Relaxed structures from a DFT study of interstitial O near the interface of amorphous HfO2 on amorphous In3GaZn2O8

They can include metastable forms and reference structures, such as a clean host or a free molecule. Learned potentials proposed many of the starting structures, and made any amorphous part.

A periodic cell (Ga20Hf80In60O321Zn40, charge -2), relaxed in HSE06:
521
Lattice="11 11 0 -11 11 0 0 0 26.6804" pbc="T T T"
O -5.773 14.413 0.067
In 1.728 9.294 0.243
O 4.343 5.925 0.332
O 4.372 16.761 0.298
In 1.747 20.226 0.28
O -5.959 11.021 0.56
O 5.043 11.101 0.571
O -7.489 8.272 0.721
O 3.489 8.368 0.733
Ga 0.811 15.097 0.75
Ga 0.842 4.092 0.781
O -0.463 5.422 0.927
In -1.376 12.857 0.942
In -1.349 1.844 0.968
O -0.503 16.404 0.96
O 0.451 7.804 1.116
Zn -6.001 12.837 1.147
Zn 5.061 12.955 1.148
O 0.467 18.752 1.122
O -3.947 5.322 1.408
Zn -4.071 7.414 1.403
Zn 6.925 7.468 1.432
O -3.948 16.405 1.412
O -3.565 9.677 1.461
O 7.426 9.697 1.469
O -2.117 7.375 1.553
O -2.11 18.398 1.615
In -1.388 9.424 1.777
In -1.388 20.422 1.807
O 0.615 2.603 1.938
O 0.696 10.241 1.883
In 1.889 11.98 1.948
O 0.585 13.618 1.919
O 0.693 21.189 1.913
O 1.96 5.094 1.978
In -6.141 9.506 1.977
In 4.84 9.577 1.977
In -9.122 11.924 1.966
O 1.956 16.07 1.958
In 3.661 6.595 2.134
Zn -5.199 15.125 2.08
In 3.673 17.521 2.074
Zn -3.792 11.443 2.245
In -2.084 5.292 2.337
Zn 7.212 11.449 2.276
Ga 0.74 6.48 2.405
In -2.123 16.286 2.374
Ga 0.746 17.446 2.428
O -1.767 11.433 2.467
O 9.237 11.431 2.498
O -7.476 13.133 2.481
O 3.554 13.183 2.458
O -4.568 13.288 2.48
O 6.465 13.325 2.522
Zn 5.984 15.178 2.48
O -5.603 7.614 2.747
O -1.813 3.23 2.768
O 5.383 7.686 2.767
O -1.849 14.226 2.783
O -7.893 10.385 2.938
O 3.095 10.451 2.944
Zn 3.054 3.846 3.273
O 4.641 5.047 3.347
O 2.108 7.392 3.286
Zn 3.016 14.85 3.28
O 2.142 18.344 3.282
O 4.61 16.051 3.443
O -5.236 10.706 3.543
O 5.763 10.755 3.554
O -0.508 6.003 3.657
In 1.501 9.286 3.68
O -0.496 16.965 3.679
In 1.523 20.229 3.703
O -0.765 9.128 3.874
Zn -6.804 11.824 3.869
Zn 4.194 11.876 3.87
Zn -3.318 13.479 3.945
O -0.745 20.103 3.903
In 0.02 3.343 4.006
Zn 7.796 13.444 3.978
In -0.019 14.373 4.007
O -3.116 5.625 4.223
O 0.66 1.267 4.316
O 0.646 12.297 4.305
O -3.088 16.646 4.27
In 9.93 11.116 4.537
In -1.092 11.154 4.505
In 5.78 6.545 4.621
In -1.785 7.408 4.648
In -5.252 6.59 4.663
In -1.777 18.396 4.67
O 1.86 4 4.751
O 1.834 15.01 4.758
O -3.741 8.103 4.866
O 7.262 8.103 4.852
O -3.026 11.698 4.931
O 8 11.681 4.947
In -4.381 9.948 5.313
In 6.602 9.934 5.308
O -7.541 12.295 5.53
O 3.441 12.325 5.529
O -1.205 3.662 5.624
O 3.817 6.892 5.642
O 1.816 9.308 5.728
O -3.95 14.102 5.691
O 7.058 14.093 5.682
O -1.206 14.675 5.656
O 3.816 17.902 5.681
Ga -2.92 4.655 5.839
O -9.175 9.29 5.75
Ga -2.915 15.651 5.866
In 2.592 5.26 6.224
In 2.584 16.26 6.229
O -4.692 5.513 6.342
O -6.273 9.696 6.323
O 4.705 9.704 6.298
In -9.482 12.073 6.264
In 1.496 12.096 6.256
O -4.7 16.517 6.346
O -1.123 7.905 6.534
Ga -7.667 8.463 6.519
Ga 3.322 8.455 6.478
O -0.39 11.02 6.514
O 10.632 10.995 6.534
O -1.12 18.895 6.558
Ga -6.751 11.385 6.94
Ga 4.227 11.389 6.924
In -3.394 12.424 6.941
In 7.598 12.409 6.95
Zn -5.505 14.588 6.879
Zn 5.496 14.584 6.868
Zn 0.285 9.159 6.957
Zn 0.298 20.134 6.985
O 7.408 10.344 7.19
O -3.578 10.358 7.195
O -2.195 5.285 7.435
O -5.447 12.563 7.409
O 5.543 12.559 7.393
O 3.823 4.253 7.493
O 0.998 5.482 7.471
O 3.827 15.255 7.488
O -2.208 16.283 7.471
O 0.998 16.488 7.487
In -0.441 3.938 7.655
In -0.445 14.947 7.678
O 0.834 2.215 7.912
Ga -1.878 7.021 7.917
O -8.282 11.246 7.921
O 2.704 11.255 7.914
O 0.825 13.222 7.919
Ga -1.879 18.018 7.943
O -1.936 2.278 8.052
O -1.945 13.292 8.067
Zn -4.659 6.029 8.169
O 2.783 8.086 8.203
Zn -4.666 17.04 8.17
O 2.794 19.082 8.238
In 10.282 11.547 8.568
In -0.734 11.558 8.564
O -3.488 7.532 8.712
O 7.51 7.534 8.729
O 0.441 9.748 8.84
O -4.682 15.066 8.808
O 6.321 15.054 8.797
O 0.458 20.732 8.865
Zn 1.457 6.695 8.962
Zn 1.452 17.691 8.982
In -3.99 9.631 9.073
In 7.01 9.633 9.075
O -0.619 6.993 9.264
O -0.623 17.988 9.29
Zn -5.582 12.303 9.432
Zn 5.414 12.299 9.414
Zn -8.894 12.898 9.365
Zn 2.102 12.89 9.361
In 4.291 4.436 9.545
In -8.402 9.746 9.531
In 2.586 9.741 9.517
In 4.291 15.431 9.541
O -5.98 10.372 9.559
O 5.011 10.371 9.55
In -2.992 3.32 9.734
O -1.995 10.023 9.719
O 9.015 10.008 9.718
O -3.717 12.249 9.739
O 7.284 12.22 9.711
O -0.992 4.193 9.769
O -5.75 6.386 9.828
O 5.25 6.393 9.834
In -3 14.336 9.759
O -0.992 15.201 9.795
O -7.033 13.426 9.884
O 3.965 13.421 9.876
O 2.64 5.621 10.22
Ga -0.536 8.777 10.226
O 2.64 16.609 10.228
Ga -0.529 19.767 10.251
O -0.595 1.162 10.516
O -0.61 12.179 10.517
Ga -1.24 5.865 10.736
O 1.302 8.023 10.657
O -8.706 11.409 10.741
O 2.288 11.405 10.74
O 1.297 18.989 10.69
Ga -1.238 16.867 10.777
In -4.028 7.021 10.991
In 6.974 7.024 10.996
O -3.025 5.226 11.144
In 3.753 7.134 11.15
O 6.636 9.049 11.147
In 3.747 18.127 11.143
O 1.625 2.925 11.155
O -4.356 9.047 11.151
In 8.506 11.539 11.248
O 1.618 13.919 11.165
O -3.026 16.23 11.171
O -1.88 7.621 11.293
In -2.502 11.554 11.263
O -1.875 18.623 11.323
O -7.435 9.105 11.476
O 3.569 9.114 11.481
Ga -5.847 10.09 11.542
Ga 5.151 10.097 11.525
In -0.409 2.984 11.598
In -0.417 13.996 11.606
O -2.509 2.663 11.747
Zn 0.722 11.353 11.835
O -2.512 13.679 11.786
Zn -10.26 11.337 11.854
In -7.458 12.882 11.922
In 3.544 12.884 11.913
O -0.249 9.658 12.029
In 2.018 4.736 12.077
O -0.149 5.202 12.106
O -6.961 15.036 12.101
O 4.033 15.032 12.089
In 2.009 15.73 12.087
O -0.235 20.64 12.061
O -5.59 11.859 12.207
O 5.409 11.852 12.208
O -0.153 16.197 12.153
O -5.614 6.723 12.549
O 5.394 6.727 12.555
In 1.277 8.294 12.726
In 1.276 19.255 12.754
Zn -3.004 4.156 12.881
Zn -3.001 15.171 12.928
In -1.923 8.764 13.05
O 8.05 10.666 13.03
O -0.195 1.462 13.148
O 2.588 6.564 13.066
O -2.941 10.682 13.053
O 2.586 17.531 13.109
In -1.908 19.753 13.086
O -0.196 12.473 13.16
Ga 4.941 5.076 13.287
Ga 4.932 16.071 13.274
O -5.823 9.823 13.619
O -8.399 11.971 13.556
O 2.622 12.009 13.566
O 5.199 9.831 13.662
O -0.352 7.464 13.781
O 6.361 15.087 13.804
O -0.334 18.44 13.841
O 1.176 3.869 13.885
O 1.194 14.875 13.915
O -4.634 15.117 13.86
Zn -5.176 8.026 14.01
Zn 5.846 8.02 14.012
O -3.309 7.734 14.099
O 7.707 7.711 14.119
Hf -4.666 11.398 14.221
Hf 6.346 11.392 14.219
Hf -0.096 5.535 14.272
Zn -7.661 10.314 14.303
Zn 3.368 10.365 14.325
O -1.817 4.474 14.368
O -1.823 15.54 14.421
Hf -0.061 16.524 14.351
O 2.253 8.778 14.498
O 2.237 19.711 14.546
Hf 1.181 1.997 14.707
Zn -1.24 11.708 14.723
Zn 9.779 11.681 14.687
Hf 1.174 12.984 14.697
O 4.268 5.299 15.004
O 4.291 16.284 15.005
O -5.774 12.93 15.091
O 5.214 12.916 15.101
Hf 3.061 7.018 15.284
Hf 3.09 17.99 15.332
O -10.537 10.888 15.38
O 0.483 10.941 15.375
O -2.965 11.498 15.427
O 8.056 11.456 15.387
O 1.401 5.92 15.628
Zn -2.753 6.751 15.595
Zn -2.751 17.711 15.622
O -0.568 2.378 15.665
O -6.141 7.948 15.712
O 4.851 7.968 15.696
O -0.564 13.427 15.681
Hf -5.246 14.9 15.824
Hf 5.821 14.916 15.785
O 1.458 16.844 15.775
O -5.21 10.693 16.103
O -1.053 5.923 16.154
O 5.849 10.744 16.194
O -8.537 13.329 16.206
O 2.449 13.369 16.238
O -1.014 16.929 16.233
O -7.93 10.61 16.263
O 3.116 10.71 16.294
Hf -1.719 3.83 16.416
O -4.087 5.485 16.405
O 7.479 13.823 16.398
O -3.54 13.86 16.428
O -4.113 16.463 16.44
Hf -1.741 14.854 16.465
Hf -9.693 9.712 16.733
Hf 1.356 9.74 16.716
Hf -6.735 12.127 16.788
Hf 4.333 12.217 16.839
O 2.291 7.88 17.029
O -3.358 7.965 17.102
O 7.63 7.958 17.079
O 2.343 18.803 17.149
Hf -5.196 8.95 17.225
Hf 5.792 8.91 17.216
Hf 7.785 11.919 17.316
O 4.652 14.395 17.338
O -0.269 8.323 17.388
Hf -3.219 11.996 17.357
O -6.506 14.446 17.354
O -0.268 19.258 17.42
Hf 0.589 6.402 17.491
O 0.185 4.117 17.564
O 0.144 15.121 17.616
Hf 0.625 17.395 17.599
O -1.514 10.744 17.703
O 9.451 10.685 17.698
Hf 2.172 3.392 17.941
Hf 2.025 14.327 17.919
O -1.764 2.103 18.227
O -2.305 4.703 18.18
O -5.125 12.332 18.228
O -2.326 15.696 18.241
O 2.206 5.469 18.283
O 5.943 12.271 18.326
O -1.742 13.135 18.257
Hf -3.864 6.041 18.365
Hf -1.96 8.865 18.377
Hf -3.941 16.967 18.409
Hf -1.989 19.802 18.401
O -5.663 7.432 18.495
O 5.348 7.354 18.472
O -6.463 9.94 18.534
O 7.212 10.033 18.542
O -3.781 10.12 18.52
O -9.783 10.637 18.515
O 1.32 10.672 18.51
O -7.686 12.621 18.519
O 4.525 9.848 18.601
O 3.378 12.892 18.683
O 2.186 16.204 18.701
O 0.878 2.15 19.107
O 0.922 13.15 19.143
Hf -0.535 0.608 19.239
Hf -0.479 11.582 19.258
O 6.011 15.816 19.299
Hf -0.887 3.702 19.4
Hf 5.256 14.016 19.443
O -4.891 15.604 19.361
O -0.136 5.881 19.503
O -2.553 7.196 19.496
Hf -7.259 8.261 19.53
Hf -6.029 13.983 19.456
Hf -0.953 14.708 19.479
O -0.297 16.914 19.526
O -2.683 18.168 19.526
Hf 3.826 8.124 19.647
O 3.029 3.791 19.8
O 1.604 18.794 19.8
O 1.796 7.67 19.946
O -0.9 9.484 20.009
Hf 5.93 10.744 20.04
Hf -5.042 10.936 20.031
Hf 2.529 11.692 20.112
Hf -8.568 11.789 20.122
O -1.012 20.49 20.06
Hf 1.86 5.499 20.4
O -4.262 13.06 20.429
O 6.844 13.464 20.502
Hf 1.568 16.842 20.622
O -1.205 2.004 20.701
O -2.252 4.545 20.676
O 3.946 6.395 20.681
O -6.598 12.134 20.739
O 4.549 12.069 20.741
O -1.135 12.944 20.711
O 3.69 17.584 20.673
O -8.293 9.836 20.808
O -2.322 15.458 20.825
O -5.934 9.14 20.942
O 2.8 9.783 20.856
O 5.142 9.051 21.018
O 0.686 11.206 21.018
O -10.417 11.253 21.037
O 0.509 15.025 21.035
O 0.467 4.009 21.062
Hf -1.551 6.348 21.112
O 4.332 14.726 21.144
Hf 0.798 9.04 21.213
Hf -1.688 17.333 21.172
Hf 0.729 20.122 21.201
O -3.644 10.585 21.371
O 7.359 10.706 21.385
O -6.035 14.64 21.499
O 2.347 12.968 21.724
O -8.726 12.992 21.834
Hf -3.835 14.395 21.81
O 0.143 18.017 21.874
Hf -3.424 3.508 21.961
O 0.116 7.096 21.972
Hf 0.267 2.202 22.115
O -2.857 7.59 22.087
Hf 0.367 13.174 22.055
O -2.914 18.685 22.079
Hf 4.445 16.535 22.234
O -4.534 5.216 22.377
Hf 4.519 5.547 22.427
O 2.343 5.645 22.424
O -4.448 16.349 22.442
O 2.288 16.654 22.525
Hf -7.093 9.194 22.63
Hf -2.726 9.506 22.644
Hf 8.289 9.578 22.634
Hf 3.927 9.254 22.701
Hf -6.872 13.152 22.743
Hf 4.2 13.212 22.655
O -0.718 9.465 22.794
O 1.985 19.575 22.839
O -0.712 20.437 22.836
O 2.025 8.596 22.896
O -2.066 5.334 23.046
O -1.965 16.59 23.144
O -6.773 11.072 23.171
O 4.252 11.144 23.179
O 6.255 13.396 23.247
O -2.248 13.758 23.207
O -2.028 2.627 23.277
O -6.191 7.406 23.271
O 4.828 7.486 23.337
O -4.828 13.296 23.34
O 4.086 15.09 23.63
O 4.01 4.051 23.743
Hf 1.384 6.827 23.702
O 0.655 11.704 23.727
O 0.628 0.706 23.769
Hf -3.637 6.574 23.774
O 0.381 14.252 23.803
Hf -3.633 17.669 23.812
Hf 1.358 17.867 23.813
O 0.464 3.288 23.865
O -2.347 10.93 24.228
O -3.643 8.631 24.255
O 7.381 8.715 24.257
O 8.669 10.953 24.262
Hf -1.315 15.232 24.499
Hf -1.244 4.262 24.582
Hf -3.412 12.714 24.64
O 3.236 12.931 24.594
Hf -0.444 10.27 24.669
Hf 7.581 12.734 24.663
O -7.745 12.826 24.683
Hf -0.445 21.272 24.722
O 0.023 5.925 24.916
O -7.238 9.203 24.864
O 3.768 9.319 24.903
O -5.164 5.842 24.981
O 5.772 5.857 24.971
O 2.88 6.319 24.98
O -4.836 11.19 24.976
O 6.176 11.236 24.969
O -0.017 16.91 24.966
O 2.844 17.308 25.027
O 0.613 8.532 25.244
Hf 1.194 1.931 25.288
Hf -6.845 11.103 25.312
Hf 4.165 11.236 25.319
Hf 1.163 12.938 25.268
O 0.617 19.515 25.258
O -2.476 6.225 25.446
O -2.943 3.533 25.475
O -2.949 14.501 25.522
O -2.569 17.25 25.547
Hf -6.464 7.385 25.559
Hf 4.51 7.475 25.592
Hf 3.832 15.328 25.589
Hf 3.841 4.439 25.687
Hf -3.657 9.894 26.056
Hf 7.354 9.932 26.065
O -0.123 0.605 26.233
O -0.392 3.15 26.24
O -1.659 9.17 26.212
O -0.143 11.605 26.184
O -0.408 14.157 26.2
O -1.656 20.174 26.247
O 2.175 3.557 26.311
Zn -4.254 4.68 26.297
Hf -0.892 7.145 26.341
O 2.147 14.547 26.287
Zn -4.12 15.835 26.256
O 5.271 14.191 26.384
Hf -0.921 18.114 26.389
O -4.928 8.319 26.536
O 6.097 8.345 26.515
O 2.385 11.371 26.523
O -8.606 11.266 26.554
O -3.023 11.96 26.621
O 7.983 11.993 26.64
